Relaxed surfaces of Sc6VO12 (R-3)

Miller indices refer to the conventional cell with roughly a = 9.2 Å, c = 8.8 Å. A slab's termination, or an adsorbate's site, needn't be the most stable one. Unless it was free, the lattice is the bulk crystal's, which may come from another functional.

A (0001) slab (36 O, 18 Sc and 3 V atoms, net moment 2.9 μB), relaxed in RPBE with the first 35 atoms held:
57
Lattice="9.3125 0 0 4.6562 8.0648 0 0 0 22.8588" pbc="T T F"
O 1.601 0.236 6.283
O 8.307 1.268 6.283
O 4.06 6.56 6.283
O 10.448 3.9 6.633
O 7.466 5.132 6.633
O 10.024 7.098 6.633
V 0 0 6.967
Sc 8.509 3.406 7.096
Sc 11.421 5.666 7.096
Sc 8.008 7.058 7.096
Sc 6.041 0.854 7.55
Sc 2.375 2.407 7.55
Sc 5.553 4.804 7.55
O 3.881 0.983 7.698
O 6.52 2.869 7.698
O 3.567 4.212 7.698
O 9.916 1.581 8.322
O 5.723 6.752 8.322
O 12.298 7.797 8.322
O 8.697 3.898 9.142
O 10.9 5.583 9.142
O 8.34 6.648 9.142
O 5.789 1.137 9.629
O 2.747 2.483 9.629
O 5.433 4.445 9.629
Sc 3.815 0.661 9.958
Sc 6.832 2.974 9.958
Sc 3.321 4.43 9.958
V 9.312 5.377 10.179
Sc 10.153 2.027 10.401
Sc 5.991 6.323 10.401
Sc 11.793 7.779 10.401
O 1.91 0.206 10.73
O 8.18 1.551 10.73
O 3.88 6.308 10.73
O 10.224 4.073 11.217
O 7.728 5.239 11.217
O 9.986 6.817 11.217
O 4.085 1.054 12.04
O 6.357 3.011 12.04
O 3.526 4 12.04
O 10.093 1.704 12.663
O 5.741 6.537 12.663
O 12.103 7.889 12.663
Sc 2.297 0.283 12.811
Sc 7.919 1.847 12.811
Sc 3.753 5.934 12.811
Sc 10.637 3.693 13.252
Sc 7.192 5.071 13.252
Sc 10.108 7.366 13.252
V 4.656 2.688 13.391
O 8.611 3.66 13.726
O 11.15 5.627 13.726
O 8.177 6.843 13.726
O 5.703 1.455 14.072
O 3.065 2.399 14.072
O 5.201 4.211 14.072

A (0001) slab with N added as an adsorbate (1 N, 36 O, 18 Sc and 3 V atoms), relaxed in RPBE with the first 35 atoms held:
58
Lattice="9.3125 0 0 4.6562 8.0648 0 0 0 22.8588" pbc="T T F"
O 1.601 0.236 6.283
O 8.307 1.268 6.283
O 4.06 6.56 6.283
O 10.448 3.9 6.633
O 7.466 5.132 6.633
O 10.024 7.098 6.633
V 0 0 6.967
Sc 8.509 3.406 7.096
Sc 11.421 5.666 7.096
Sc 8.008 7.058 7.096
Sc 6.041 0.854 7.55
Sc 2.375 2.407 7.55
Sc 5.553 4.804 7.55
O 3.881 0.983 7.698
O 6.52 2.869 7.698
O 3.567 4.212 7.698
O 9.916 1.581 8.322
O 5.723 6.752 8.322
O 12.298 7.797 8.322
O 8.697 3.898 9.142
O 10.9 5.583 9.142
O 8.34 6.648 9.142
O 5.789 1.137 9.629
O 2.747 2.483 9.629
O 5.433 4.445 9.629
Sc 3.815 0.661 9.958
Sc 6.832 2.974 9.958
Sc 3.321 4.43 9.958
V 9.312 5.377 10.179
Sc 10.153 2.027 10.401
Sc 5.991 6.323 10.401
Sc 11.793 7.779 10.401
O 1.91 0.206 10.73
O 8.18 1.551 10.73
O 3.88 6.308 10.73
O 10.235 4.076 11.312
O 7.646 5.182 11.298
O 9.937 6.935 11.265
O 3.62 3.931 12.122
O 6.242 2.81 12.2
O 4.092 1.208 12.573
Sc 2.232 0.181 12.807
O 10.176 1.69 12.81
Sc 8.126 1.783 12.789
Sc 3.72 6.057 12.849
O 5.667 6.585 12.765
O 12.06 7.982 12.933
V 4.728 2.958 13.054
Sc 10.025 7.257 13.213
Sc 10.458 3.764 13.318
Sc 7.157 5.093 13.29
O 11.145 5.617 13.713
O 8.513 3.605 13.772
O 8.139 6.798 13.786
O 5.25 4.253 14.111
O 2.774 2.82 14.718
O 4.648 1.901 15.069
N 3.498 2.137 15.528

A (0001) slab with N added as an adsorbate (1 N, 36 O, 18 Sc and 3 V atoms), relaxed in RPBE with the first 35 atoms held:
58
Lattice="9.3125 0 0 4.6562 8.0648 0 0 0 22.8588" pbc="T T F"
O 1.601 0.236 6.283
O 8.307 1.268 6.283
O 4.06 6.56 6.283
O 10.448 3.9 6.633
O 7.466 5.132 6.633
O 10.024 7.098 6.633
V 0 0 6.967
Sc 8.509 3.406 7.096
Sc 11.421 5.666 7.096
Sc 8.008 7.058 7.096
Sc 6.041 0.854 7.55
Sc 2.375 2.407 7.55
Sc 5.553 4.804 7.55
O 3.881 0.983 7.698
O 6.52 2.869 7.698
O 3.567 4.212 7.698
O 9.916 1.581 8.322
O 5.723 6.752 8.322
O 12.298 7.797 8.322
O 8.697 3.898 9.142
O 10.9 5.583 9.142
O 8.34 6.648 9.142
O 5.789 1.137 9.629
O 2.747 2.483 9.629
O 5.433 4.445 9.629
Sc 3.815 0.661 9.958
Sc 6.832 2.974 9.958
Sc 3.321 4.43 9.958
V 9.312 5.377 10.179
Sc 10.153 2.027 10.401
Sc 5.991 6.323 10.401
Sc 11.793 7.779 10.401
O 1.91 0.206 10.73
O 8.18 1.551 10.73
O 3.88 6.308 10.73
O 10.268 4.039 11.318
O 7.676 5.218 11.318
O 9.993 6.873 11.318
O 4.033 1.186 12.123
O 6.269 2.9 12.123
O 3.667 3.979 12.123
Sc 2.194 0.157 12.826
Sc 8.079 1.821 12.826
V 4.656 2.688 12.799
Sc 3.696 6.086 12.826
O 10.165 1.665 12.87
O 5.672 6.494 12.87
O 12.1 7.971 12.87
Sc 10.566 3.736 13.293
Sc 7.265 5.111 13.293
Sc 10.107 7.282 13.293
O 8.594 3.647 13.76
O 11.17 5.619 13.76
O 8.174 6.864 13.76
O 5.482 1.667 14.378
O 3.358 2.484 14.378
O 5.128 3.915 14.378
N 4.656 2.688 15.082

A (0001) slab with N added as an adsorbate (1 N, 36 O, 18 Sc and 3 V atoms, net moment 0.7 μB), relaxed in RPBE with the first 35 atoms held:
58
Lattice="9.3125 0 0 4.6562 8.0648 0 0 0 22.8588" pbc="T T F"
O 1.601 0.236 6.283
O 8.307 1.268 6.283
O 4.06 6.56 6.283
O 10.448 3.9 6.633
O 7.466 5.132 6.633
O 10.024 7.098 6.633
V 0 0 6.967
Sc 8.509 3.406 7.096
Sc 11.421 5.666 7.096
Sc 8.008 7.058 7.096
Sc 6.041 0.854 7.55
Sc 2.375 2.407 7.55
Sc 5.553 4.804 7.55
O 3.881 0.983 7.698
O 6.52 2.869 7.698
O 3.567 4.212 7.698
O 9.916 1.581 8.322
O 5.723 6.752 8.322
O 12.298 7.797 8.322
O 8.697 3.898 9.142
O 10.9 5.583 9.142
O 8.34 6.648 9.142
O 5.789 1.137 9.629
O 2.747 2.483 9.629
O 5.433 4.445 9.629
Sc 3.815 0.661 9.958
Sc 6.832 2.974 9.958
Sc 3.321 4.43 9.958
V 9.312 5.377 10.179
Sc 10.153 2.027 10.401
Sc 5.991 6.323 10.401
Sc 11.793 7.779 10.401
O 1.91 0.206 10.73
O 8.18 1.551 10.73
O 3.88 6.308 10.73
O 10.291 4.048 11.317
O 7.959 5.499 11.349
O 10.298 6.952 11.514
O 6.631 3.375 12.035
O 3.611 3.851 12.128
O 3.946 1.122 12.156
O 5.813 6.511 12.593
Sc 2.147 0.252 12.781
O 10.051 1.705 12.821
Sc 4.082 5.682 12.836
Sc 7.842 2.122 12.91
Sc 10.631 3.568 13.241
Sc 9.702 7.834 13.19
Sc 7.268 5.121 13.269
V 4.557 2.829 13.433
O 5.894 1.609 13.843
O 8.695 3.751 13.845
O 8.063 6.989 13.861
O 12.491 7.444 13.879
O 5.225 4.338 14.096
O 3.167 2.526 14.34
O 11.62 5.493 14.261
N 11.448 6.789 14.344

A (0001) slab with N added as an adsorbate (1 N, 36 O, 18 Sc and 3 V atoms), relaxed in RPBE with the first 35 atoms held:
58
Lattice="9.3125 0 0 4.6562 8.0648 0 0 0 22.8588" pbc="T T F"
O 1.601 0.236 6.283
O 8.307 1.268 6.283
O 4.06 6.56 6.283
O 10.448 3.9 6.633
O 7.466 5.132 6.633
O 10.024 7.098 6.633
V 0 0 6.967
Sc 8.509 3.406 7.096
Sc 11.421 5.666 7.096
Sc 8.008 7.058 7.096
Sc 6.041 0.854 7.55
Sc 2.375 2.407 7.55
Sc 5.553 4.804 7.55
O 3.881 0.983 7.698
O 6.52 2.869 7.698
O 3.567 4.212 7.698
O 9.916 1.581 8.322
O 5.723 6.752 8.322
O 12.298 7.797 8.322
O 8.697 3.898 9.142
O 10.9 5.583 9.142
O 8.34 6.648 9.142
O 5.789 1.137 9.629
O 2.747 2.483 9.629
O 5.433 4.445 9.629
Sc 3.815 0.661 9.958
Sc 6.832 2.974 9.958
Sc 3.321 4.43 9.958
V 9.312 5.377 10.179
Sc 10.153 2.027 10.401
Sc 5.991 6.323 10.401
Sc 11.793 7.779 10.401
O 1.91 0.206 10.73
O 8.18 1.551 10.73
O 3.88 6.308 10.73
O 10.325 4.036 11.297
O 7.693 5.19 11.295
O 9.999 6.86 11.285
O 3.801 4.027 12.139
O 4.102 1.163 12.193
O 6.261 2.929 12.431
Sc 2.194 0.159 12.826
O 10.129 1.625 12.797
Sc 8.046 1.858 12.803
Sc 3.719 6.147 12.793
O 5.69 6.496 12.85
O 12.04 7.993 12.9
V 4.435 2.666 13.026
Sc 10.119 7.124 13.241
Sc 10.641 3.654 13.289
Sc 7.286 5.054 13.282
O 11.248 5.564 13.742
O 8.672 3.658 13.767
O 8.191 6.859 13.757
O 3.125 2.609 14.16
O 5.559 2.147 14.861
O 5.75 4.276 14.936
N 5.98 3.157 15.509

A (0001) slab (36 O, 18 Sc and 3 V atoms, net moment 0.1 μB), relaxed in RPBE with the first 35 atoms held:
57
Lattice="9.3125 0 0 4.6562 8.0648 0 0 0 22.8588" pbc="T T F"
O 1.601 0.236 6.283
O 8.307 1.268 6.283
O 4.06 6.56 6.283
O 10.448 3.9 6.633
O 7.466 5.132 6.633
O 10.024 7.098 6.633
V 0 0 6.967
Sc 8.509 3.406 7.096
Sc 11.421 5.666 7.096
Sc 8.008 7.058 7.096
Sc 6.041 0.854 7.55
Sc 2.375 2.407 7.55
Sc 5.553 4.804 7.55
O 3.881 0.983 7.698
O 6.52 2.869 7.698
O 3.567 4.212 7.698
O 9.916 1.581 8.322
O 5.723 6.752 8.322
O 12.298 7.797 8.322
O 8.697 3.898 9.142
O 10.9 5.583 9.142
O 8.34 6.648 9.142
O 5.789 1.137 9.629
O 2.747 2.483 9.629
O 5.433 4.445 9.629
Sc 3.815 0.661 9.958
Sc 6.832 2.974 9.958
Sc 3.321 4.43 9.958
V 9.312 5.377 10.179
Sc 10.153 2.027 10.401
Sc 5.991 6.323 10.401
Sc 11.793 7.779 10.401
O 1.91 0.206 10.73
O 8.18 1.551 10.73
O 3.88 6.308 10.73
O 10.239 4.073 11.231
O 7.72 5.226 11.231
O 9.978 6.831 11.231
O 4.043 1.122 12.032
O 6.319 2.941 12.032
O 3.606 4.002 12.032
O 10.085 1.696 12.68
O 5.738 6.548 12.68
O 12.114 7.886 12.68
Sc 2.273 0.275 12.81
Sc 7.938 1.831 12.81
Sc 3.758 5.959 12.81
Sc 10.594 3.692 13.274
Sc 7.213 5.109 13.274
Sc 10.131 7.329 13.274
V 4.656 2.688 13.386
O 8.588 3.653 13.735
O 11.167 5.611 13.735
O 8.182 6.865 13.735
O 5.631 1.399 14.076
O 3.052 2.488 14.076
O 5.285 4.177 14.076

A (0001) slab with H added as an adsorbate (1 H, 36 O, 18 Sc and 3 V atoms, net moment 2 μB), relaxed in RPBE with the first 35 atoms held:
58
Lattice="9.3125 0 0 4.6562 8.0648 0 0 0 22.8588" pbc="T T F"
O 1.601 0.236 6.283
O 8.307 1.268 6.283
O 4.06 6.56 6.283
O 10.448 3.9 6.633
O 7.466 5.132 6.633
O 10.024 7.098 6.633
V 0 0 6.967
Sc 8.509 3.406 7.096
Sc 11.421 5.666 7.096
Sc 8.008 7.058 7.096
Sc 6.041 0.854 7.55
Sc 2.375 2.407 7.55
Sc 5.553 4.804 7.55
O 3.881 0.983 7.698
O 6.52 2.869 7.698
O 3.567 4.212 7.698
O 9.916 1.581 8.322
O 5.723 6.752 8.322
O 12.298 7.797 8.322
O 8.697 3.898 9.142
O 10.9 5.583 9.142
O 8.34 6.648 9.142
O 5.789 1.137 9.629
O 2.747 2.483 9.629
O 5.433 4.445 9.629
Sc 3.815 0.661 9.958
Sc 6.832 2.974 9.958
Sc 3.321 4.43 9.958
V 9.312 5.377 10.179
Sc 10.153 2.027 10.401
Sc 5.991 6.323 10.401
Sc 11.793 7.779 10.401
O 1.91 0.206 10.73
O 8.18 1.551 10.73
O 3.88 6.308 10.73
O 10.214 4.068 11.234
O 7.672 5.212 11.234
O 9.951 6.807 11.223
O 6.272 2.861 12.015
O 3.569 3.969 12.05
O 4.095 1.152 12.097
O 12.111 7.867 12.616
O 10.089 1.702 12.713
O 5.713 6.569 12.724
Sc 2.288 0.302 12.819
Sc 7.891 1.821 12.837
Sc 3.739 6.032 12.799
V 4.441 2.834 13.157
Sc 10.533 3.707 13.268
Sc 7.201 5.138 13.269
Sc 10.115 7.346 13.272
O 8.556 3.658 13.736
O 11.163 5.618 13.728
O 8.177 6.877 13.747
O 5.309 4.098 14.021
O 3.083 2.453 14.143
O 5.878 1.266 14.209
H 5.809 1.464 15.156

A (0001) slab (36 O, 18 Sc and 3 V atoms, net moment 3 μB), relaxed in RPBE with the first 35 atoms held:
57
Lattice="9.3125 0 0 4.6562 8.0648 0 0 0 22.8588" pbc="T T F"
O 1.601 0.236 6.283
O 8.307 1.268 6.283
O 4.06 6.56 6.283
O 10.448 3.9 6.633
O 7.466 5.132 6.633
O 10.024 7.098 6.633
V 0 0 6.967
Sc 8.509 3.406 7.096
Sc 11.421 5.666 7.096
Sc 8.008 7.058 7.096
Sc 6.041 0.854 7.55
Sc 2.375 2.407 7.55
Sc 5.553 4.804 7.55
O 3.881 0.983 7.698
O 6.52 2.869 7.698
O 3.567 4.212 7.698
O 9.916 1.581 8.322
O 5.723 6.752 8.322
O 12.298 7.797 8.322
O 8.697 3.898 9.142
O 10.9 5.583 9.142
O 8.34 6.648 9.142
O 5.789 1.137 9.629
O 2.747 2.483 9.629
O 5.433 4.445 9.629
Sc 3.815 0.661 9.958
Sc 6.832 2.974 9.958
Sc 3.321 4.43 9.958
V 9.312 5.377 10.179
Sc 10.153 2.027 10.401
Sc 5.991 6.323 10.401
Sc 11.793 7.779 10.401
O 1.91 0.206 10.73
O 8.18 1.551 10.73
O 3.88 6.308 10.73
O 9.939 6.902 11.22
O 10.17 4.116 11.256
O 7.689 5.273 11.251
O 6.594 3.271 12.039
O 3.91 1.283 12.115
O 3.533 3.989 12.111
O 10.088 1.722 12.699
O 5.693 6.542 12.713
O 12.121 7.921 12.716
Sc 2.184 0.209 12.829
Sc 7.974 1.866 12.794
Sc 3.714 6.033 12.827
Sc 10.078 7.326 13.233
Sc 10.537 3.743 13.337
Sc 7.141 5.029 13.301
V 4.298 2.935 13.428
O 5.459 1.485 13.704
O 11.135 5.656 13.735
O 8.146 6.871 13.709
O 8.584 3.661 13.849
O 5.183 4.223 14.176
O 2.903 2.675 14.354

A (21-31) slab (48 O, 24 Sc and 4 V atoms, net moment 4 μB), relaxed in r2SCAN with the first 34 atoms held:
76
Lattice="6.0194 0 0 2.7615 12.3036 0 0 0 25.3923" pbc="T T F"
O 3.693 3.671 10.628
O 3.822 10.84 10.574
O 3.627 6.702 10.828
O 1.254 5.328 10.897
Sc 4.807 1.863 11.048
Sc 5.103 5.155 11.185
Sc 7.866 10.855 11.222
Sc 1.836 3.287 11.341
V 1.841 7.071 11.282
Sc 4.598 8.986 11.379
Sc 4.894 12.278 11.516
O 6.075 7.439 11.735
O 2.428 8.813 11.666
O 6.008 10.47 11.936
O 5.879 3.301 11.99
O 3.04 1.712 12.211
O 5.759 0.358 12.285
O 2.101 6.713 13.108
O 4.821 5.359 13.181
O 1.981 3.769 13.402
O 4.614 8.904 13.457
O 8.194 10.561 13.726
O 4.547 11.935 13.657
Sc 5.728 7.096 13.877
Sc 6.024 10.388 14.014
V 0 0 14.111
Sc 6.025 3.784 14.051
Sc 2.757 1.916 14.208
Sc 2.756 8.52 14.17
Sc 3.053 5.208 14.345
O 0.587 1.743 14.495
O 4.234 0.368 14.564
O 4.167 3.4 14.765
O 6.8 8.534 14.819
O 2.592 9.246 7.432
O 5.875 7.061 7.532
O 5.793 10.867 7.748
O 2.872 5.481 7.848
O 0.378 0.173 7.997
O 2.655 1.541 7.982
Sc 6.656 8.766 8.194
Sc 4.299 0.17 8.35
Sc 3.809 10.474 8.544
Sc 3.63 3.731 8.612
Sc 7.023 5.685 8.603
Sc 4.089 6.893 8.638
V 1.049 1.762 8.655
O 5.135 2.186 8.763
O 1.412 3.526 8.823
O 5.108 5.162 9.108
O 7.661 10.446 9.094
O 4.831 8.801 9.26
O 7.628 7.475 9.455
O 3.91 0.155 10.276
O 1.164 1.443 10.335
O 6.696 5.628 15.058
O 3.951 6.915 15.117
O 2.994 11.899 15.937
O 5.79 10.573 16.133
O 2.753 1.909 16.284
O 2.961 8.929 16.299
O 6.448 3.544 16.569
O 2.726 4.885 16.63
V 6.811 5.309 16.738
Sc 3.771 0.177 16.754
Sc 0.837 1.386 16.789
Sc 4.23 3.34 16.781
Sc 6.813 8.9 16.848
Sc 3.562 6.901 17.042
Sc 3.965 10.608 17.199
O 5.205 5.529 17.41
O 7.482 6.897 17.396
O 4.988 1.59 17.545
O 4.828 8.508 17.644
O 1.986 0.009 17.861
O 8.03 10.128 17.96

A (0001) slab (48 O, 24 Sc and 4 V atoms, net moment 4 μB), relaxed in r2SCAN with the first 32 atoms held:
76
Lattice="9.1405 0 0 4.5703 7.9159 0 0 0 25.6087" pbc="T T F"
O 5.698 1.13 10.807
O 2.7 2.416 10.807
O 5.313 4.369 10.807
Sc 3.769 0.617 11.155
Sc 6.722 2.955 11.155
Sc 3.22 4.344 11.155
V 9.141 5.277 11.357
Sc 9.942 2.022 11.558
Sc 5.92 6.211 11.558
Sc 11.559 7.599 11.558
O 1.87 0.222 11.906
O 8.013 1.508 11.906
O 3.828 6.185 11.906
O 10.145 4.053 12.368
O 7.578 5.02 12.368
O 9.699 6.759 12.368
O 4.012 1.157 13.241
O 6.133 2.896 13.241
O 3.566 3.863 13.241
O 9.883 1.731 13.702
O 5.698 6.408 13.702
O 11.841 7.694 13.702
Sc 2.152 0.317 14.051
Sc 7.79 1.705 14.051
Sc 3.769 5.894 14.051
V 4.57 2.639 14.252
Sc 10.491 3.572 14.454
Sc 6.989 4.961 14.454
Sc 9.942 7.299 14.454
O 8.398 3.547 14.802
O 11.011 5.5 14.802
O 8.013 6.786 14.802
O 1.595 0.283 7.533
O 8.098 1.24 7.533
O 4.018 6.393 7.533
O 10.249 3.796 7.838
O 7.304 5.058 7.838
O 9.869 6.977 7.838
V 0 0 8.199
Sc 8.322 3.351 8.288
Sc 11.218 5.531 8.288
Sc 7.882 6.949 8.288
Sc 5.941 0.861 8.743
Sc 2.345 2.34 8.743
Sc 5.425 4.715 8.743
O 3.843 0.969 8.91
O 6.38 2.844 8.91
O 3.488 4.103 8.91
O 9.697 1.501 9.505
O 5.592 6.683 9.505
O 12.132 7.647 9.505
O 8.544 3.797 10.304
O 10.721 5.501 10.304
O 8.157 6.534 10.304
O 5.554 1.382 15.304
O 2.99 2.415 15.304
O 5.167 4.119 15.304
O 1.578 0.269 16.104
O 8.119 1.233 16.104
O 4.014 6.415 16.104
O 10.223 3.812 16.698
O 7.331 5.072 16.698
O 9.868 6.947 16.698
Sc 8.286 3.201 16.866
Sc 11.366 5.576 16.866
Sc 7.77 7.055 16.866
Sc 5.829 0.967 17.32
Sc 2.493 2.385 17.32
Sc 5.389 4.564 17.32
V 0 0 17.41
O 3.842 0.938 17.771
O 6.407 2.858 17.771
O 3.462 4.12 17.771
O 9.693 1.523 18.075
O 5.613 6.676 18.075
O 12.116 7.633 18.075

A (10-11) slab (24 O, 12 Sc and 2 V atoms, net moment 1.9 μB), relaxed in r2SCAN with the first 15 atoms held:
38
Lattice="6.0194 0 0 -0.9205 5.9486 0 0 0 26.3351" pbc="T T F"
O 4.959 2.912 11.04
O 2.773 1.502 11.109
Sc 0.915 2.3 11.254
Sc 1.837 5.449 11.673
O -0.333 5.776 11.749
O 2.119 3.613 12.483
Sc 3.887 2.46 12.699
O 4.234 0.318 13.034
O 0.261 1.847 13.301
V 0 0 13.525
O 4.838 4.102 13.749
O 0.865 5.631 14.015
Sc 1.212 3.489 14.351
O 2.98 2.335 14.566
O 5.432 0.173 15.301
O 0.424 0.549 6.713
O 1.402 3.016 7.462
V 1.228 1.36 7.831
O 2.823 0.608 8.154
Sc 2.317 4.508 8.523
O 4.028 3.492 8.679
O 0.266 1.183 9.359
Sc 4.164 1.62 9.538
Sc 5.081 4.675 10.024
O 1.07 4.134 10.06
O 3.281 5.536 10.163
Sc 3.259 0.457 15.208
Sc 4.165 3.699 15.762
O 0.096 3.051 15.97
O 2.307 4.451 15.968
O 1.875 0.543 16.803
Sc -0.042 1.321 17.006
O 4.078 2.02 17.174
O 4.854 5.047 17.406
Sc 0.887 4.367 17.47
Sc 2.648 1.459 18.383
O 1.006 2.525 18.415
O 1.675 5.514 18.978

A (10-10) slab (48 O, 24 Sc and 4 V atoms, net moment 4 μB), relaxed in r2SCAN:
76
Lattice="8.6865 0 0 0 9.1405 0 0 0 25.6446" pbc="T T F"
O 7.566 8.256 7.36
O 0.826 0.571 7.804
Sc 5.471 7.993 7.816
O 5.01 0.808 7.901
O 3.489 7.815 7.912
O 5.393 5.786 8.128
O 7.088 3.445 8.231
Sc 3.001 0.617 8.448
Sc 0.185 2.428 8.621
O 2.191 2.485 8.597
V 6.011 4.509 9.02
O 0.643 6.5 9.064
Sc 8.505 8.342 9.328
Sc 2.622 6.884 9.413
O 6.204 8.348 9.644
Sc 5.798 1.282 9.71
O 7.973 1.192 9.898
O 4.855 3.508 9.867
O 1.857 8.679 10.016
O 3.845 1.06 10.318
O 0.515 3.453 10.392
O 6.796 5.229 10.379
Sc 2.663 3.156 10.473
O 2.399 5.229 10.552
Sc 0.268 5.47 10.766
O 3.871 7.426 11.134
Sc 5.997 7.124 11.267
O 8.126 7.344 11.273
V 2.778 0.099 11.657
O 6.266 1.849 11.677
Sc 8.362 2.121 11.746
O 1.774 1.518 11.765
Sc 5.569 3.715 12.164
O 3.495 3.721 12.333
Sc 3.15 5.878 12.411
O 5.279 5.669 12.595
O 7.649 3.964 12.711
O 1.892 8.143 12.764
O 3.933 0.606 12.934
O 1.004 5.568 12.881
O 6.303 8.041 13.05
Sc 8.432 7.833 13.234
O 8.087 0.849 13.312
Sc 6.013 0.856 13.481
Sc 3.22 2.449 13.899
O 1.122 3.052 13.88
O 5.317 2.721 13.968
V 0.118 4.471 13.987
O 3.456 6.367 14.371
Sc 5.585 6.586 14.378
O 7.711 6.285 14.51
Sc 2.627 8.241 14.878
O 0.496 8.482 15.092
Sc 0.232 1.414 15.171
O 2.38 1.117 15.252
O 7.737 3.51 15.327
O 4.786 8.482 15.266
O 1.038 5.032 15.628
O 3.61 3.378 15.747
O 6.727 1.063 15.777
Sc 5.784 3.288 15.935
O 5.378 5.363 16.001
Sc 0.273 6.826 16.232
Sc 3.077 5.369 16.317
V 5.571 0.062 16.624
O 2.253 7.211 16.58
O 0.705 2.085 17.047
Sc 2.711 2.143 17.024
Sc 8.581 3.953 17.196
O 4.494 1.125 17.414
O 6.19 7.924 17.517
O 6.572 3.762 17.743
O 8.093 5.896 17.732
O 2.07 3.999 17.84
Sc 6.111 5.718 17.828
O 4.016 5.454 18.285

A (3-2-12) slab (60 O, 30 Sc and 5 V atoms, net moment 1 μB), relaxed in r2SCAN with the first 33 atoms held:
95
Lattice="7.8349 0 0 -1.4144 10.8528 0 0 0 27.3106" pbc="T T F"
Sc 6.42 10.734 11.447
O 6.263 6.973 11.921
O 6.862 1.597 12.229
O 2.397 10.613 12.276
O 0.205 3.913 12.378
O 2.997 4.901 12.4
O 0.921 6.647 12.447
O -0.251 9.126 12.387
O 4.168 2.421 12.46
O 3.712 7.634 12.469
O 1.521 0.935 12.571
O 4.89 9.95 12.618
O 5.489 4.574 12.925
Sc 5.333 0.814 13.399
Sc 5.493 8.247 13.536
Sc -0.48 5.431 13.623
Sc 0.48 2.267 13.688
V 3.917 3.849 13.655
Sc 0.927 10.304 13.775
Sc 2.502 6.885 13.911
O 2.345 3.124 14.385
O 6.314 6.764 14.74
O 1.531 8.601 14.693
O 4.123 0.064 14.842
O 6.914 1.051 14.864
O 4.838 2.798 14.911
O -0.205 3.785 14.933
O 3.667 5.277 14.85
O -1.164 9.425 14.924
O 4.024 7.938 15.035
O 0.973 6.101 15.082
O 1.572 0.725 15.389
Sc 0.001 7.817 15.863
O 2.107 3.5 7.621
O 2.718 2.227 7.715
O 4.257 10.028 7.662
O 5.893 6.758 7.846
O 1.361 8.332 7.84
O 6.846 1.451 8.205
Sc 5.376 8.447 8.593
V 5.608 0.417 8.808
Sc 0.829 2.208 8.842
Sc 6.789 5.422 8.897
Sc 3.718 3.621 9.108
Sc 2.15 7.147 9.11
Sc 0.819 9.686 9.076
O 2.476 10.751 9.527
O -0.179 3.685 9.699
O 4.9 2.131 9.849
O 2.894 5.382 9.752
O 4.029 7.744 9.831
O 1.245 0.515 9.874
O -0.878 8.665 9.902
O 0.37 6.288 9.955
O 5.326 4.765 10.051
O 4.963 10.361 10.056
O 2.271 2.933 10.28
O 1.575 8.466 10.573
Sc 3.093 1.237 11.042
Sc 1.367 4.65 10.973
Sc 3.434 9.272 11.202
Sc 6.155 3.25 11.305
Sc 4.312 6.055 11.272
V -0.064 7.714 11.356
Sc 3.523 1.644 16.039
Sc 1.679 4.448 16.006
V -1.35 10.838 15.954
Sc 2.987 9.279 16.108
Sc 6.468 3.048 16.337
Sc 4.742 6.461 16.268
O 4.845 10.085 16.737
O 5.564 4.766 17.03
O 2.509 2.933 17.26
O 1.457 8.19 17.255
O 7.465 1.41 17.355
O 6.59 7.183 17.437
O -0.536 9.886 17.409
O 2.935 5.567 17.461
O 2.392 10.807 17.48
O 4.941 2.316 17.559
O 0.179 4.014 17.612
O 3.945 7.8 17.783
Sc 5.685 0.551 18.201
Sc 4.117 4.078 18.202
Sc 5.602 8.865 18.235
Sc 1.045 2.276 18.414
Sc 7.006 5.491 18.469
V 2.227 7.281 18.502
Sc 1.045 10.104 18.717
O 0.989 6.248 19.106
O 1.942 0.94 19.465
O 5.059 10.219 19.47
O 5.117 5.471 19.595
O 2.163 8.524 19.649
O 5.728 4.198 19.69

A (3-1-21) slab (48 O, 24 Sc and 4 V atoms, net moment 4 μB), relaxed in r2SCAN with the first 32 atoms held:
76
Lattice="6.0194 0 0 -2.7615 12.3036 0 0 0 27.8788" pbc="T T F"
Sc 1.212 3.462 11.592
O 3.118 8.45 11.783
O 4.234 0.046 11.942
O 2.98 2.55 12.331
Sc -0.926 8.014 12.263
V 0 0 12.525
O 2.326 5.06 12.535
O 0.932 7.244 12.515
O 0.278 9.754 12.719
Sc 4.184 4.29 12.787
O -0.976 12.257 13.108
O 0.14 3.853 13.267
Sc 2.046 8.842 13.458
O 2.997 10.785 13.6
Sc 3.262 1.32 13.917
O -1.254 6.074 13.873
O 5.432 0.997 14.005
Sc 0.916 5.751 13.962
O -1.58 8.589 14.278
Sc -0.629 10.532 14.421
O 4.038 3.217 14.612
O 2.393 7.117 14.771
Sc -0.005 2.781 15.092
O 1.139 9.62 15.16
O 1.852 2.011 15.344
V 4.178 7.071 15.354
O 0.485 12.131 15.364
O 1.199 4.521 15.548
Sc 2.343 11.36 15.616
O -0.055 7.024 15.937
O -1.701 10.924 16.096
Sc 2.966 3.609 16.286
O 0.627 10.212 7.445
Sc 1.418 11.696 8.4
O -1.14 5.509 8.457
O 3.506 11.134 8.588
Sc 0.565 8.856 8.803
O 5.049 1.22 8.932
O 2.182 7.852 9.382
Sc 0.793 0.744 9.624
O 2.753 0.24 9.708
O 2.063 2.493 9.734
O 1.419 10.364 9.932
V -0.734 5.207 9.971
Sc 3.282 9.47 10.035
O 0.99 5.194 10.258
O -0.783 8.965 10.291
Sc 3.994 1.738 10.601
O 4.854 3.675 10.713
O -2.136 11.333 10.997
O 4.433 6.248 11.106
Sc 2.292 6.655 11.084
Sc -0.012 11.057 11.247
O 0.214 1.53 11.456
O 3.965 5.541 16.423
Sc 1.429 8.318 16.632
Sc 1.886 0.416 16.794
O 5.765 0.823 16.773
O 3.553 8.042 16.882
O -0.675 3.395 17.166
Sc 0.185 5.332 17.278
O 3.188 1.877 17.621
O 2.2 10.409 17.588
Sc -1.865 9.904 17.844
V 4.913 1.864 17.908
O -0.002 9.01 17.947
O 2.116 4.577 18.145
O 1.425 6.83 18.171
Sc 3.386 6.326 18.255
O -0.765 11.522 18.497
O -0.87 5.851 18.947
Sc 0.852 10.518 19.076
O 3.931 8.241 19.291
O 5.318 1.562 19.422
Sc -0.001 7.678 19.479
O 0.79 9.162 20.434
